Relaxed crystal structures

K2AgF6 (C2/m), relaxed in r2SCANh:
{"group": "C2/m", "cell": {"a": 10.238, "b": 5.645, "c": 4.6, "beta": 90.2}, "sites": [["Ag", "2a", 0, 0, 0], ["K", "4i", 0.3278, 0, 0.7204], ["F", "4i", 0.1767, 0, 0.2275], ["F", "8j", -0.0761, 0.2453, 0.2301]]}

KAgF4 (I4/mcm), relaxed in r2SCANh:
{"group": "I4/mcm", "cell": {"a": 5.807, "c": 11.625}, "sites": [["Ag", "4d", 0, 0.5, 0], ["K", "4a", 0, 0, 0.25], ["F", "16l", 0.1672, 0.6672, 0.1142]]}

K2AgF6 (I4/mmm), relaxed in r2SCANh:
{"group": "I4/mmm", "cell": {"a": 5.673, "c": 8.759}, "sites": [["Ag", "2a", 0, 0, 0], ["K", "4d", 0, 0.5, 0.25], ["F", "8h", 0.2377, 0.2377, 0], ["F", "4e", 0, 0, 0.2367]]}
